Relaxed structures: Cs3AuI2

In Cs3AuI2, a fraction x of the I atoms was replaced by Br. Every composition used one cell of 12 atoms with 4 of these sites, and the atoms and the lattice relaxed.

Cs3AuI2 (Immm), relaxed in HSE06 (our DFT code):
{"group": "Immm", "cell": {"a": 5.442, "b": 7.729, "c": 16.358}, "sites": [["Au", "2d", 0, 0.5, 0], ["Cs", "2a", 0, 0, 0], ["Cs", "4i", 0, 0, 0.3401], ["I", "4j", 0, 0.5, 0.3316]]}

Cs3AuI2 (Immm), relaxed in PBEsol (our DFT code):
{"group": "Immm", "cell": {"a": 5.272, "b": 7.507, "c": 15.869}, "sites": [["Au", "2d", 0, 0.5, 0], ["Cs", "2a", 0, 0, 0], ["Cs", "4i", 0, 0, 0.3441], ["I", "4j", 0, 0.5, 0.3296]]}

Cs3AuI2 (Immm), relaxed in r2SCAN (our DFT code):
{"group": "Immm", "cell": {"a": 5.382, "b": 7.656, "c": 16.186}, "sites": [["Au", "2d", 0, 0.5, 0], ["Cs", "2a", 0, 0, 0], ["Cs", "4i", 0, 0, 0.3436], ["I", "4j", 0, 0.5, 0.33]]}

Cs3AuI2 (started in Immm), relaxed in optPBE-vdW (VASP):
{"group": "C2/m", "cell": {"a": 9.376, "b": 16.231, "c": 5.397, "beta": 125.14}, "sites": [["Au", "2d", 0, 0.5, 0.5], ["Cs", "2a", 0, 0, 0], ["Cs", "4g", 0, 0.3423, 0], ["I", "4h", 0, 0.1698, 0.5]]}

Cs3AuI2 (Immm), relaxed in r2SCAN+SOC (our DFT code):
{"group": "Immm", "cell": {"a": 5.378, "b": 7.652, "c": 16.178}, "sites": [["Au", "2d", 0, 0.5, 0], ["Cs", "2a", 0, 0, 0], ["Cs", "4i", 0, 0, 0.3438], ["I", "4j", 0, 0.5, 0.3299]]}

Cs6Au2I3Br (C2), relaxed in PBEsol (our DFT code):
{"group": "C2", "cell": {"a": 9.084, "b": 15.698, "c": 9.075, "beta": 109.71}, "sites": [["Au", "2a", 0, 0.7512, 0], ["Au", "2b", 0, 0.2471, 0.5], ["Br", "2a", 0, 0.4186, 0], ["Cs", "4c", 0.2406, 0.4058, 0.7546], ["Cs", "4c", 0.241, 0.5888, 0.2418], ["Cs", "4c", 0.2424, 0.2552, 0.2451], ["I", "2a", 0, 0.0789, 0], ["I", "2b", 0, 0.5834, 0.5], ["I", "2b", 0, 0.9212, 0.5]]}

Cs6Au2I3Br (C2), relaxed in r2SCAN (our DFT code):
{"group": "C2", "cell": {"a": 9.261, "b": 16.012, "c": 9.254, "beta": 109.69}, "sites": [["Au", "2a", 0, 0.7511, 0], ["Au", "2b", 0, 0.2469, 0.5], ["Br", "2a", 0, 0.4184, 0], ["Cs", "4c", 0.2404, 0.4063, 0.7548], ["Cs", "4c", 0.2411, 0.5883, 0.242], ["Cs", "4c", 0.2423, 0.2554, 0.2448], ["I", "2a", 0, 0.0793, 0], ["I", "2b", 0, 0.5838, 0.5], ["I", "2b", 0, 0.9207, 0.5]]}

Cs3AuIBr (Imm2), relaxed in HSE06 (our DFT code):
{"group": "Imm2", "cell": {"a": 5.32, "b": 7.576, "c": 16.039}, "sites": [["Au", "2b", 0, 0.5, 0.0015], ["Br", "2b", 0, 0.5, 0.3321], ["Cs", "2a", 0, 0, 0.3406], ["Cs", "2a", 0, 0, 0.6704], ["Cs", "2a", 0, 0, 0.9896], ["I", "2b", 0, 0.5, 0.6658]]}

Cs3AuIBr (Imm2), relaxed in PBEsol (our DFT code):
{"group": "Imm2", "cell": {"a": 5.159, "b": 7.363, "c": 15.567}, "sites": [["Au", "2b", 0, 0.5, 0.0021], ["Br", "2b", 0, 0.5, 0.3306], ["Cs", "2a", 0, 0, 0.3443], ["Cs", "2a", 0, 0, 0.6668], ["Cs", "2a", 0, 0, 0.9892], ["I", "2b", 0, 0.5, 0.6668]]}

Cs3AuIBr (Imm2), relaxed in r2SCAN (our DFT code):
{"group": "Imm2", "cell": {"a": 5.263, "b": 7.503, "c": 15.858}, "sites": [["Au", "2b", 0, 0.5, 0.0024], ["Br", "2b", 0, 0.5, 0.3308], ["Cs", "2a", 0, 0, 0.3438], ["Cs", "2a", 0, 0, 0.6675], ["Cs", "2a", 0, 0, 0.989], ["I", "2b", 0, 0.5, 0.6665]]}

Cs3AuIBr (started in Imm2), relaxed in optPBE-vdW (VASP):
{"group": "C2", "cell": {"a": 9.187, "b": 15.915, "c": 5.281, "beta": 125.07}, "sites": [["Au", "2b", 0, 0.4974, 0.5], ["Br", "2b", 0, 0.1691, 0.5], ["Cs", "2a", 0, 0.0109, 0], ["Cs", "2a", 0, 0.3312, 0], ["Cs", "2a", 0, 0.6575, 0], ["I", "2b", 0, 0.8339, 0.5]]}

Cs3AuIBr (Imm2), relaxed in r2SCAN+SOC (our DFT code):
{"group": "Imm2", "cell": {"a": 5.26, "b": 7.499, "c": 15.849}, "sites": [["Au", "2b", 0, 0.5, 0.0024], ["Br", "2b", 0, 0.5, 0.3307], ["Cs", "2a", 0, 0, 0.3441], ["Cs", "2a", 0, 0, 0.6673], ["Cs", "2a", 0, 0, 0.989], ["I", "2b", 0, 0.5, 0.6665]]}

Cs6Au2IBr3 (C2), relaxed in PBEsol (our DFT code):
{"group": "C2", "cell": {"a": 8.882, "b": 15.393, "c": 8.875, "beta": 109.55}, "sites": [["Au", "2a", 0, 0.7493, 0], ["Au", "2b", 0, 0.2533, 0.5], ["Br", "2a", 0, 0.0836, 0], ["Br", "2b", 0, 0.5795, 0.5], ["Br", "2b", 0, 0.9168, 0.5], ["Cs", "4c", 0.2408, 0.9165, 0.2551], ["Cs", "4c", 0.2418, 0.0893, 0.7436], ["Cs", "4c", 0.2424, 0.7444, 0.7446], ["I", "2a", 0, 0.4172, 0]]}

Cs3AuBr2 (Immm), relaxed in HSE06 (our DFT code):
{"group": "Immm", "cell": {"a": 5.216, "b": 7.379, "c": 15.697}, "sites": [["Au", "2d", 0, 0.5, 0], ["Br", "4j", 0, 0.5, 0.3337], ["Cs", "2a", 0, 0, 0], ["Cs", "4i", 0, 0, 0.3305]]}

Cs3AuBr2 (Immm), relaxed in PBEsol (our DFT code):
{"group": "Immm", "cell": {"a": 5.064, "b": 7.167, "c": 15.245}, "sites": [["Au", "2d", 0, 0.5, 0], ["Br", "4j", 0, 0.5, 0.333], ["Cs", "2a", 0, 0, 0], ["Cs", "4i", 0, 0, 0.3338]]}

Cs3AuBr2 (Immm), relaxed in optPBE-vdW (VASP):
{"group": "Immm", "cell": {"a": 5.18, "b": 7.329, "c": 15.58}, "sites": [["Au", "2d", 0, 0.5, 0], ["Br", "4j", 0, 0.5, 0.3335], ["Cs", "2a", 0, 0, 0], ["Cs", "4i", 0, 0, 0.3319]]}

Cs3AuBr2 (Immm), relaxed in r2SCAN+SOC (our DFT code):
{"group": "Immm", "cell": {"a": 5.154, "b": 7.297, "c": 15.518}, "sites": [["Au", "2d", 0, 0.5, 0], ["Br", "4j", 0, 0.5, 0.3332], ["Cs", "2a", 0, 0, 0], ["Cs", "4i", 0, 0, 0.3333]]}
